Relaxed structures from a DFT study of an O vacancy near the interface of Al2O3 on GaN(0001)

They can include metastable forms and reference structures, such as a clean host or a free molecule. Learned potentials proposed many of the starting structures, and made any amorphous part.

A periodic cell (Al52Ga75H4N75O78, charge +1, net moment 1 μB), relaxed in r2SCAN:
284
Lattice="11.4785 0 0 -0.4415 11.47 0 -0.3313 -0.3754 23.6772" pbc="T T T"
N 7.857 5.497 0.034
N 0.791 10.094 0.046
N 8.736 2.459 0.117
N 2.519 4.008 0.086
N 10.951 4.787 0.139
N 6.958 8.554 0.149
N 6.535 0.174 0.233
N 0.332 1.69 0.197
N 4.747 6.265 0.169
N 3.899 9.365 0.187
N 1.68 7.064 0.252
N 10.043 7.831 0.286
N 9.152 10.89 0.29
Ga 5.157 1.486 0.679
Ga 2.155 2.196 0.711
Ga 7.35 3.739 0.681
Ga 10.47 3.007 0.781
Ga 4.308 4.469 0.756
Ga 1.223 5.246 0.813
Ga 9.57 6.006 0.81
Ga 6.553 6.752 0.776
Ga 3.478 7.574 0.822
Ga 0.339 8.36 0.836
Ga 5.664 9.83 0.827
Ga 2.543 10.629 0.754
Ga 10.962 11.341 0.809
Ga 8.295 0.733 0.857
Ga 8.681 9.083 0.888
N 5.184 1.446 2.667
N 2.111 2.205 2.679
N 10.499 2.975 2.729
N 7.394 3.733 2.677
N 4.306 4.492 2.716
N 6.53 6.79 2.734
N 2.54 10.625 2.715
N 10.952 11.378 2.748
N 8.285 0.695 2.782
N 1.227 5.267 2.75
N 9.609 6.019 2.757
N 3.436 7.566 2.757
N 0.352 8.334 2.77
N 8.722 9.094 2.81
N 5.647 9.858 2.763
Ga 3.432 0.939 3.348
Ga 5.639 3.218 3.337
Ga 6.505 0.188 3.372
Ga 0.352 1.701 3.365
Ga 8.723 2.487 3.376
Ga 2.548 3.979 3.365
Ga 10.94 4.753 3.39
Ga 7.838 5.501 3.365
Ga 4.761 6.276 3.36
Ga 1.673 7.048 3.396
Ga 10.057 7.807 3.393
Ga 6.954 8.573 3.409
Ga 3.87 9.36 3.377
Ga 0.795 10.115 3.406
Ga 9.176 10.888 3.403
N 6.517 0.183 5.323
N 3.424 0.937 5.309
N 0.347 1.696 5.323
N 8.737 2.471 5.332
N 5.643 3.224 5.299
N 2.541 3.985 5.325
N 10.944 4.751 5.344
N 7.848 5.517 5.318
N 4.76 6.292 5.314
N 1.667 7.045 5.343
N 10.064 7.81 5.344
N 3.869 9.359 5.329
N 6.965 8.592 5.352
N 0.785 10.108 5.35
N 9.182 10.886 5.352
Ga 4.317 4.502 5.927
Ga 6.531 6.798 5.949
Ga 11.391 -0.082 5.992
Ga 8.284 0.684 5.97
Ga 5.186 1.448 5.953
Ga 2.104 2.202 5.975
Ga 10.506 2.965 5.976
Ga 7.405 3.737 5.956
Ga 1.227 5.264 5.986
Ga 9.612 6.025 5.964
Ga 3.434 7.57 5.953
Ga 0.348 8.322 5.986
Ga 8.745 9.096 5.973
Ga 5.634 9.874 5.969
Ga 2.547 10.63 5.978
N 8.285 0.674 7.929
N 5.174 1.449 7.904
N 2.097 2.201 7.941
N 10.514 2.956 7.939
N 7.411 3.737 7.911
N 4.319 4.515 7.874
N 9.612 6.023 7.918
N 6.545 6.819 7.895
N 3.431 7.577 7.905
N 0.357 8.314 7.941
N 8.768 9.097 7.924
N 5.634 9.889 7.924
N 2.539 10.627 7.93
N -0.073 -0.092 7.95
N 1.222 5.266 7.961
Ga 8.738 2.454 8.548
Ga 5.63 3.23 8.507
Ga 2.575 3.983 8.532
Ga 7.844 5.529 8.542
Ga 4.773 6.307 8.485
Ga 6.983 8.62 8.512
Ga 6.506 0.211 8.581
Ga 3.424 0.93 8.582
Ga 0.342 1.677 8.617
Ga 10.914 4.749 8.569
Ga 1.687 7.059 8.579
Ga 10.073 7.796 8.566
Ga 3.867 9.361 8.551
Ga 0.795 10.086 8.605
Ga 9.193 10.888 8.573
N 5.62 3.245 10.442
N 4.796 6.331 10.41
N 7.003 8.67 10.449
N 3.392 0.923 10.545
N 8.74 2.457 10.497
N 2.607 3.982 10.495
N 7.823 5.528 10.508
N 10.085 7.767 10.522
N 3.862 9.369 10.5
N 9.218 10.903 10.523
N 6.471 0.267 10.551
N 0.328 1.655 10.617
N 10.894 4.746 10.552
N 1.715 7.034 10.577
N 0.808 10.024 10.574
Ga 7.383 3.72 11.029
Ga 1.238 5.219 11.002
Ga 4.38 4.571 11.053
Ga 6.53 6.868 11.058
Ga 3.511 7.582 11.119
Ga 8.791 9.123 11.067
Ga 5.643 9.919 11.065
Ga 8.281 0.675 11.198
Ga 5.105 1.539 11.208
Ga 2.11 2.219 11.159
Ga 10.468 2.946 11.159
Ga 9.555 6.028 11.207
Ga 0.351 8.241 11.241
Ga 2.544 10.607 11.209
Ga -0.06 -0.179 11.267
H 8.341 0.611 12.737
O 1.155 5.027 12.847
O 6.66 7.364 12.83
O 7.273 3.344 12.856
O 4.82 4.81 12.88
O 3.933 7.462 12.927
O 9.135 9.011 12.906
O 5.384 9.937 12.892
O 4.63 2.055 13.001
O 1.822 2.42 12.995
O 10.374 3.088 13.138
O 9.123 6.182 13.07
O -0.193 10.764 13.066
O 2.606 10.811 13.102
O 0.248 7.866 13.187
Al 8.208 7.721 13.634
Al 5.603 3.368 13.737
Al 0.577 3.559 13.784
Al 5.364 8.32 13.807
Al 8.68 2.993 13.895
Al 0.922 6.392 13.926
Al 4.069 6.01 13.967
Al 10.638 9.306 14.011
Al 4.204 10.786 13.951
Al 1.181 11.199 14.298
Al 2.988 2.398 14.368
O 8.678 1.442 14.799
Al 9.558 5.787 14.763
O 2.466 6.231 14.804
O -0.22 5.221 14.854
O 6.998 8.596 14.861
O 5.537 0.444 14.97
O 4.127 3.729 14.974
O 4.3 9.34 14.996
O 0.433 0.823 15.134
O 8.665 4.32 15.076
O 5.229 6.75 15.065
O 9.548 7.58 15.106
O 3.058 0.775 15.202
O 6.611 2.953 15.227
O 0.716 9.677 15.22
O 9.462 10.278 15.175
O 1.464 3.14 15.311
Al 10.17 0.542 15.352
Al 7.022 1.151 15.568
Al 7.996 9.647 15.918
Al 6.492 7.363 16.227
Al 7.378 4.114 16.384
Al 4.493 0.853 16.476
Al 2.381 6.524 16.548
O 7.272 11.096 16.523
Al 0.703 2 16.59
Al 4.289 3.998 16.722
Al -0.17 5.098 16.692
Al 4.044 9.178 16.69
O 10.382 1.45 16.832
O 2.556 8.248 16.847
O 9.665 5.805 16.901
O 0.692 6.563 16.909
Al 0.946 9.131 16.88
Al 9.593 7.591 17.059
O 7.958 8.297 17.094
O 6.158 1.425 17.182
O 3.826 2.386 17.258
O 5.893 4.496 17.39
O 3.195 5.243 17.43
O 5.287 8.08 17.379
O 10.724 8.925 17.404
O 0.041 3.558 17.471
O 3.961 10.78 17.453
O 8.523 3.768 17.735
Al 9.586 2.42 18.021
Al 7.154 0.352 18.059
O 1.541 1.407 18.104
O 1.524 9.87 18.466
O 8.506 1.168 18.739
Al 9.039 5.348 18.678
Al 3.287 2.319 18.946
O 9.673 7.191 18.955
Al 5.045 7.69 19.098
Al 10.279 9.349 19.096
Al 1.536 -0.001 19.207
Al 5.867 4.639 19.25
O 5.907 10.791 19.236
O 2.133 3.682 19.344
O -0.631 11.051 19.299
Al 0.316 3.477 19.377
O 10.717 4.967 19.361
Al 2.912 5.327 19.396
O 4.631 6.016 19.423
O 3.719 8.834 19.422
O 8.681 10.123 19.355
Al 4.089 10.67 19.372
O 10.57 2.205 19.499
O 1.663 6.65 19.454
O 3.39 0.611 19.601
Al 1.915 8.459 19.647
Al 9.859 0.509 19.699
O 4.789 3.262 19.674
O 7.537 5.175 19.691
Al -0.215 6.665 19.794
O 6.492 8.097 19.937
Al 7.112 9.688 19.87
O 0.083 8.496 20.047
O 1.569 -0.269 21.138
O 6.729 2.093 21.339
O 0.527 3.646 21.3
O 3.035 5.139 21.308
O 3.969 10.628 21.327
O 9.316 0.632 21.419
O 5.799 4.778 21.503
O 10.754 6.302 21.526
O 2.013 8.662 21.465
O 3.392 2.288 21.565
Al 5.226 2.93 21.564
O 8.966 3.855 21.58
O 7.24 9.76 21.637
Al 3.155 0.464 21.692
Al 7.603 5.128 21.657
O 8.013 6.92 21.715
O 4.814 7.647 21.73
O 10.028 9.267 21.744
Al 0.464 9.61 21.786
Al 8.339 2.136 21.911
Al 2.224 3.645 21.878
Al 10.603 4.515 21.948
Al 6.624 8.071 21.894
Al 4.47 5.898 21.99
Al 3.645 9.008 22.012
Al 9.623 7.524 22.139
Al 8.761 10.478 22.154
H 6.24 -0.23 22.889
H -0.02 1.293 22.853
H 1.348 6.712 22.908
N 5.256 2.868 23.647
N 3.088 0.512 23.659

A periodic cell (Al52Ga75H4N75O78, charge +2), relaxed in r2SCAN:
284
Lattice="11.4785 0 0 -0.4415 11.47 0 -0.3313 -0.3754 23.6772" pbc="T T T"
N 7.894 5.507 0.035
N 0.807 10.111 0.048
N 8.767 2.464 0.13
N 2.556 4.011 0.091
N 10.984 4.787 0.141
N 6.971 8.564 0.136
N 6.553 0.185 0.232
N 0.353 1.696 0.205
N 4.766 6.278 0.17
N 1.699 7.072 0.245
N 3.912 9.378 0.17
N 10.066 7.837 0.276
N 9.169 10.885 0.311
Ga 5.177 1.493 0.68
Ga 2.17 2.202 0.721
Ga 7.387 3.749 0.691
Ga 10.497 3.013 0.795
Ga 4.337 4.483 0.769
Ga 1.251 5.255 0.816
Ga 9.604 6.014 0.813
Ga 6.578 6.761 0.773
Ga 3.493 7.588 0.82
Ga 0.357 8.37 0.835
Ga 5.677 9.839 0.821
Ga 2.56 10.642 0.752
Ga 10.978 11.349 0.823
Ga 8.312 0.736 0.865
Ga 8.697 9.078 0.892
N 5.191 1.453 2.663
N 2.119 2.211 2.681
N 10.511 2.98 2.737
N 7.404 3.739 2.678
N 4.317 4.5 2.719
N 1.24 5.273 2.749
N 6.54 6.795 2.728
N 2.549 10.632 2.709
N 8.292 0.698 2.786
N 9.622 6.023 2.756
N 3.445 7.573 2.752
N 0.361 8.339 2.767
N 8.728 9.092 2.81
N 5.653 9.862 2.756
N 10.96 11.382 2.756
Ga 3.438 0.944 3.348
Ga 5.648 3.223 3.338
Ga 6.51 0.19 3.369
Ga 0.36 1.704 3.37
Ga 8.731 2.491 3.377
Ga 2.557 3.985 3.368
Ga 10.952 4.759 3.392
Ga 7.848 5.508 3.365
Ga 4.77 6.285 3.36
Ga 1.681 7.055 3.396
Ga 10.067 7.81 3.396
Ga 6.959 8.577 3.407
Ga 3.877 9.365 3.375
Ga 0.804 10.118 3.407
Ga 9.182 10.888 3.403
N 6.509 0.183 5.319
N 3.419 0.938 5.306
N 0.342 1.696 5.324
N 8.731 2.473 5.33
N 5.637 3.227 5.297
N 2.537 3.988 5.325
N 10.941 4.754 5.343
N 7.844 5.52 5.317
N 4.755 6.296 5.313
N 1.664 7.047 5.342
N 10.061 7.811 5.344
N 3.865 9.359 5.326
N 6.96 8.594 5.35
N 0.783 10.107 5.351
N 9.177 10.883 5.351
Ga 5.179 1.45 5.945
Ga 4.311 4.506 5.924
Ga 6.524 6.801 5.948
Ga 11.385 -0.084 5.987
Ga 8.278 0.683 5.96
Ga 2.099 2.204 5.971
Ga 10.499 2.967 5.968
Ga 7.398 3.74 5.951
Ga 1.221 5.268 5.985
Ga 9.607 6.027 5.962
Ga 3.428 7.572 5.954
Ga 0.344 8.32 5.986
Ga 8.739 9.092 5.971
Ga 5.628 9.874 5.966
Ga 2.544 10.629 5.973
N -0.091 -0.099 7.946
N 8.267 0.669 7.918
N 5.153 1.45 7.895
N 2.078 2.201 7.936
N 10.493 2.955 7.928
N 7.389 3.736 7.906
N 4.299 4.519 7.872
N 9.596 6.02 7.916
N 6.525 6.82 7.896
N 3.413 7.577 7.911
N 0.34 8.306 7.944
N 8.75 9.086 7.925
N 5.616 9.885 7.924
N 2.526 10.622 7.927
N 1.203 5.268 7.961
Ga 8.718 2.45 8.529
Ga 5.606 3.229 8.495
Ga 2.553 3.985 8.522
Ga 7.826 5.529 8.531
Ga 4.755 6.307 8.485
Ga 6.964 8.619 8.513
Ga 6.486 0.212 8.561
Ga 3.403 0.927 8.567
Ga 0.317 1.677 8.597
Ga 10.893 4.743 8.562
Ga 1.67 7.056 8.584
Ga 10.056 7.788 8.569
Ga 3.851 9.359 8.553
Ga 0.781 10.079 8.591
Ga 9.171 10.879 8.557
N 5.577 3.243 10.434
N 4.769 6.332 10.417
N 6.436 0.271 10.528
N 3.354 0.917 10.533
N 8.701 2.449 10.475
N 2.572 3.983 10.486
N 10.863 4.729 10.544
N 7.793 5.528 10.495
N 10.057 7.748 10.535
N 6.971 8.671 10.46
N 3.841 9.366 10.515
N 9.181 10.886 10.509
N 0.285 1.651 10.596
N 1.693 7.027 10.599
N 0.788 10.011 10.561
Ga 7.349 3.718 10.998
Ga 4.34 4.57 11.038
Ga 1.201 5.209 11.005
Ga 2.066 2.218 11.124
Ga 6.508 6.864 11.05
Ga 3.489 7.578 11.13
Ga 8.764 9.109 11.07
Ga 5.617 9.937 11.053
Ga 8.247 0.671 11.17
Ga 5.067 1.533 11.183
Ga 10.417 2.935 11.154
Ga 9.527 5.996 11.208
Ga 0.322 8.233 11.241
Ga 2.515 10.606 11.203
Ga -0.535 11.286 11.205
H 8.283 0.576 12.704
O 7.212 3.364 12.813
O 1.07 5.007 12.846
O 6.641 7.362 12.838
O 4.736 4.788 12.883
O 9.111 8.954 12.918
O 5.366 10.012 12.905
O 4.579 1.997 13.005
O 1.752 2.426 12.954
O 3.957 7.475 12.953
O -0.235 10.725 12.995
O 10.267 3.075 13.136
O 9.065 6.071 13.078
O 2.568 10.812 13.112
O 0.191 7.844 13.231
Al 8.208 7.642 13.632
Al 5.544 3.345 13.692
Al 5.364 8.376 13.748
Al 0.474 3.53 13.761
Al 8.551 2.948 13.906
Al 0.858 6.35 13.946
Al 4.064 6.015 13.985
Al 10.62 9.321 13.958
Al 4.159 10.795 13.972
Al 1.081 11.228 14.219
Al 2.911 2.448 14.311
O 8.573 1.343 14.735
Al 9.453 5.629 14.789
O 2.441 6.21 14.791
O 0.283 0.871 14.943
O -0.299 5.162 14.86
O 6.913 8.635 14.857
O 4.068 3.694 14.989
O 4.274 9.316 15.003
O 6.512 2.843 15.097
O 5.285 6.635 15.127
O 9.326 7.41 15.137
O 5.332 0.432 15.192
O 2.842 0.825 15.156
O 8.55 4.18 15.203
O 0.649 9.733 15.203
O 9.412 10.219 15.175
Al 10.073 0.507 15.288
O 1.392 3.145 15.281
Al 6.938 1.083 15.539
Al 7.958 9.605 15.938
Al 6.313 7.553 16.214
Al 4.042 0.777 16.466
Al 0.646 1.908 16.469
Al 2.349 6.461 16.547
O 7.152 11.016 16.547
Al 7.344 3.518 16.609
Al 4.359 3.979 16.709
Al -0.215 4.985 16.692
Al 3.927 9.188 16.696
O 10.327 1.369 16.782
O 2.467 8.211 16.785
Al 0.877 9.139 16.848
O 9.624 5.715 16.922
O 0.681 6.413 16.947
Al 9.521 7.487 17.067
O 7.834 8.144 17.068
O 6.841 1.827 17.181
O 10.658 8.844 17.349
O 4.034 2.33 17.357
O 5.99 4.504 17.363
O 3.253 5.217 17.417
O 5.172 8.124 17.412
O 0.006 3.436 17.483
O 3.879 10.793 17.467
O 1.579 1.13 17.76
O 8.631 3.68 17.888
Al 7.337 0.445 18.079
Al 9.763 2.367 18.077
O 1.509 9.811 18.425
Al 9.086 5.268 18.701
O 8.685 1.13 18.87
O 9.67 7.134 18.942
Al 1.553 -0.025 19.095
Al 3.542 2.366 19.105
Al 10.265 9.275 19.072
Al 5.947 4.691 19.241
Al 5.02 7.721 19.15
O 5.923 10.911 19.192
O 2.228 3.613 19.289
O 10.791 4.931 19.347
O 8.685 10.057 19.325
O -0.591 10.955 19.286
Al 0.411 3.474 19.404
Al 2.957 5.318 19.374
O 4.679 6.019 19.395
O 1.712 6.629 19.446
O 3.702 8.869 19.434
Al 4.109 10.699 19.387
O 10.806 2.101 19.536
O 3.382 0.63 19.567
Al 1.9 8.449 19.639
O 4.962 3.28 19.709
O 7.583 5.206 19.709
Al 10.003 0.474 19.791
Al -0.189 6.632 19.771
O 6.479 8.175 19.926
Al 7.1 9.769 19.875
O 0.081 8.437 20.005
O 1.585 -0.252 21.113
O 0.606 3.691 21.295
O 3.098 5.12 21.277
O 3.983 10.65 21.312
O 6.787 2.071 21.37
O 9.41 0.622 21.478
O 3.454 2.303 21.497
O 5.85 4.805 21.534
O 10.764 6.289 21.507
O 2.004 8.679 21.454
Al 5.325 2.956 21.629
O 9.016 3.852 21.57
O 7.248 9.806 21.64
Al 3.156 0.475 21.692
Al 7.651 5.15 21.678
O 8.031 6.952 21.703
O 4.819 7.656 21.697
O 10.059 9.273 21.735
Al 0.478 9.647 21.795
Al 8.399 2.131 21.929
Al 2.285 3.654 21.901
Al 6.642 8.102 21.884
Al 10.65 4.516 21.956
Al 4.503 5.907 21.999
Al 3.643 9.02 21.997
Al 9.652 7.527 22.128
Al 8.786 10.468 22.184
H 6.265 -0.213 22.888
H -0.007 1.291 22.861
H 1.361 6.723 22.902
N 3.106 0.531 23.647
N 5.287 2.882 23.653

A periodic cell (Al52Ga75H4N75O78), relaxed in r2SCAN:
284
Lattice="11.4785 0 0 -0.4415 11.47 0 -0.3313 -0.3754 23.6772" pbc="T T T"
N 7.848 5.489 0.041
N 0.785 10.079 0.043
N 8.729 2.451 0.12
N 2.511 3.997 0.066
N 10.941 4.778 0.133
N 6.528 0.165 0.234
N 0.325 1.681 0.193
N 4.739 6.255 0.176
N 6.953 8.548 0.154
N 3.893 9.354 0.19
N 1.673 7.054 0.254
N 10.033 7.824 0.298
N 9.144 10.887 0.28
Ga 5.146 1.473 0.675
Ga 2.149 2.188 0.697
Ga 7.341 3.731 0.678
Ga 4.295 4.458 0.748
Ga 2.535 10.616 0.749
Ga 10.465 3.001 0.776
Ga 1.217 5.233 0.8
Ga 9.562 5.996 0.808
Ga 6.546 6.743 0.775
Ga 3.471 7.564 0.821
Ga 0.331 8.348 0.836
Ga 5.657 9.82 0.827
Ga 10.956 11.33 0.798
Ga 8.288 0.724 0.854
Ga 8.674 9.082 0.886
N 5.177 1.436 2.666
N 2.104 2.197 2.671
N 10.493 2.967 2.726
N 7.386 3.724 2.678
N 4.298 4.483 2.713
N 1.22 5.258 2.743
N 6.523 6.783 2.735
N 2.533 10.616 2.713
N 10.945 11.369 2.741
N 8.279 0.687 2.781
N 9.603 6.01 2.758
N 3.429 7.558 2.758
N 0.346 8.325 2.771
N 8.715 9.088 2.81
N 5.64 9.85 2.764
Ga 3.424 0.931 3.343
Ga 5.631 3.209 3.334
Ga 6.499 0.18 3.37
Ga 0.347 1.692 3.36
Ga 8.717 2.48 3.373
Ga 2.54 3.97 3.361
Ga 10.935 4.745 3.387
Ga 7.831 5.493 3.365
Ga 4.755 6.267 3.357
Ga 1.665 7.038 3.394
Ga 10.05 7.799 3.391
Ga 6.948 8.565 3.407
Ga 3.862 9.352 3.374
Ga 0.787 10.107 3.403
Ga 9.171 10.881 3.401
N 6.512 0.177 5.32
N 3.418 0.931 5.304
N 0.341 1.688 5.318
N 8.732 2.465 5.33
N 5.638 3.218 5.296
N 2.535 3.977 5.321
N 10.937 4.744 5.341
N 7.842 5.51 5.317
N 4.754 6.285 5.312
N 1.66 7.037 5.342
N 10.057 7.803 5.342
N 3.863 9.352 5.326
N 0.778 10.101 5.346
N 9.177 10.879 5.349
N 6.96 8.585 5.351
Ga 4.311 4.494 5.925
Ga 11.385 -0.089 5.993
Ga 8.281 0.677 5.97
Ga 5.18 1.442 5.951
Ga 2.098 2.195 5.974
Ga 10.501 2.958 5.978
Ga 7.4 3.731 5.957
Ga 1.22 5.256 5.986
Ga 9.606 6.019 5.966
Ga 6.525 6.791 5.951
Ga 3.428 7.562 5.952
Ga 0.341 8.316 5.986
Ga 8.74 9.089 5.975
Ga 5.629 9.867 5.965
Ga 2.539 10.623 5.975
N -0.079 -0.099 7.949
N 8.285 0.668 7.926
N 5.17 1.446 7.898
N 2.09 2.194 7.937
N 10.511 2.949 7.938
N 7.409 3.733 7.91
N 4.314 4.508 7.869
N 9.606 6.017 7.917
N 6.54 6.813 7.896
N 3.427 7.571 7.901
N 0.349 8.31 7.939
N 8.762 9.091 7.924
N 5.63 9.884 7.914
N 2.53 10.622 7.923
N 1.215 5.258 7.957
Ga 5.628 3.227 8.508
Ga 2.57 3.976 8.531
Ga 4.768 6.298 8.488
Ga 6.977 8.617 8.517
Ga 3.863 9.36 8.544
Ga 6.505 0.205 8.574
Ga 3.42 0.923 8.58
Ga 0.336 1.667 8.625
Ga 8.735 2.448 8.553
Ga 10.905 4.743 8.575
Ga 7.84 5.524 8.553
Ga 1.679 7.054 8.575
Ga 10.066 7.79 8.575
Ga 0.788 10.081 8.613
Ga 9.19 10.88 8.583
N 5.622 3.246 10.438
N 4.787 6.322 10.411
N 6.993 8.671 10.449
N 6.474 0.263 10.531
N 3.393 0.916 10.536
N 8.739 2.452 10.495
N 2.604 3.974 10.488
N 7.818 5.529 10.517
N 10.075 7.762 10.526
N 3.859 9.376 10.484
N 9.217 10.895 10.53
N 0.325 1.64 10.619
N 10.883 4.742 10.551
N 1.708 7.029 10.561
N 0.801 10.02 10.578
Ga 7.385 3.717 11.043
Ga 1.232 5.214 10.992
Ga 4.375 4.56 11.063
Ga 6.52 6.87 11.066
Ga 3.502 7.59 11.095
Ga 8.781 9.117 11.086
Ga 5.636 9.925 11.073
Ga 8.277 0.67 11.202
Ga 5.115 1.531 11.195
Ga 2.11 2.208 11.157
Ga 10.467 2.937 11.169
Ga 9.549 6.027 11.236
Ga 0.344 8.236 11.247
Ga 2.539 10.602 11.215
Ga -0.507 11.276 11.302
H 8.319 0.594 12.736
O 1.148 5.018 12.828
O 6.627 7.375 12.83
O 7.285 3.353 12.862
O 4.793 4.793 12.899
O 3.922 7.52 12.894
O 9.107 8.995 12.916
O 5.371 9.993 12.891
O 4.667 2.018 12.977
O 1.83 2.411 12.985
O 10.39 3.065 13.126
O 9.113 6.183 13.098
O -0.217 10.731 13.101
O 2.583 10.802 13.095
O 0.249 7.846 13.154
Al 8.175 7.706 13.655
Al 5.604 3.346 13.764
Al 0.579 3.559 13.775
Al 5.357 8.377 13.833
Al 8.687 3 13.927
Al 4.079 6.073 13.908
Al 0.928 6.391 13.907
Al 4.187 10.875 13.96
Al 10.595 9.249 14.069
Al 1.162 11.122 14.339
Al 2.965 2.347 14.379
O 8.675 1.426 14.783
Al 9.566 5.811 14.814
O 2.488 6.202 14.75
O -0.18 5.253 14.855
O 7.003 8.587 14.863
O 5.559 0.514 14.98
O 4.139 3.604 14.993
O 4.318 9.42 14.991
O 8.815 4.275 15.108
O 5.146 6.827 15.057
O 9.632 7.639 15.097
O 3.09 0.708 15.182
O 0.456 0.758 15.227
O 6.673 3.043 15.234
O 0.709 9.578 15.225
O 9.44 10.297 15.204
O 1.461 3.099 15.287
Al 10.17 0.558 15.38
Al 7.03 1.238 15.596
Al 7.956 9.671 15.925
Al 6.568 7.199 16.198
Al 7.377 4.395 16.324
Al 4.505 0.848 16.493
Al 2.493 6.542 16.483
O 7.248 11.129 16.532
Al 0.698 2.043 16.619
Al 4.274 3.941 16.731
Al -0.072 5.2 16.684
Al 4.14 9.176 16.68
O 10.356 1.61 16.791
O 0.774 6.728 16.798
O 2.674 8.241 16.837
O 9.772 5.864 16.916
Al 0.963 8.935 16.865
Al 9.581 7.636 17.047
O 7.985 8.361 17.112
O 6.137 1.458 17.204
O 3.779 2.344 17.287
O 5.835 4.436 17.423
O 3.162 5.211 17.412
O 5.358 8.048 17.365
O 10.737 8.917 17.432
O 0.208 3.68 17.48
O 4.005 10.768 17.469
O 8.5 3.863 17.727
Al 9.469 2.458 18.017
Al 7.113 0.353 18.061
O 1.51 1.416 18.144
O 1.53 9.808 18.454
O 8.475 1.165 18.735
Al 9.025 5.382 18.674
Al 3.277 2.297 18.983
O 9.655 7.21 18.995
Al 5.068 7.662 19.066
Al 10.277 9.349 19.101
Al 1.54 -0.044 19.176
Al 5.856 4.608 19.227
O 5.908 10.784 19.256
O -0.634 11.059 19.282
O 10.528 2.243 19.444
Al 0.309 3.491 19.35
O 2.146 3.671 19.408
O 10.692 4.977 19.402
Al 2.899 5.328 19.388
O 4.618 5.999 19.425
O 1.629 6.639 19.436
O 3.739 8.802 19.437
O 8.689 10.138 19.394
Al 4.093 10.64 19.374
O 3.381 0.573 19.602
Al 9.859 0.527 19.679
O 4.791 3.23 19.704
O 7.514 5.177 19.714
Al 1.923 8.442 19.651
Al -0.241 6.672 19.827
Al 7.116 9.673 19.865
O 6.489 8.085 19.95
O 0.08 8.504 20.082
O 1.565 -0.307 21.132
O 0.503 3.621 21.299
O 3.015 5.153 21.317
O 3.967 10.609 21.336
O 9.328 0.644 21.412
O 6.722 2.068 21.358
O 5.784 4.758 21.533
O 2.02 8.627 21.472
O 3.377 2.263 21.563
Al 5.221 2.914 21.564
O 8.948 3.848 21.588
Al 7.585 5.121 21.647
O 10.753 6.305 21.558
O 7.231 9.756 21.639
Al 3.142 0.438 21.682
O 8.005 6.911 21.731
Al 2.211 3.635 21.84
O 4.818 7.631 21.752
O 10.016 9.257 21.762
Al 0.459 9.578 21.774
Al 8.335 2.13 21.914
Al 10.588 4.507 21.932
Al 6.618 8.065 21.893
Al 4.461 5.887 21.992
Al 3.648 8.988 22.011
Al 8.755 10.48 22.135
Al 9.609 7.521 22.152
H -0.031 1.286 22.849
H 6.233 -0.24 22.89
H 1.344 6.705 22.911
N 3.079 0.498 23.657
N 5.246 2.854 23.653
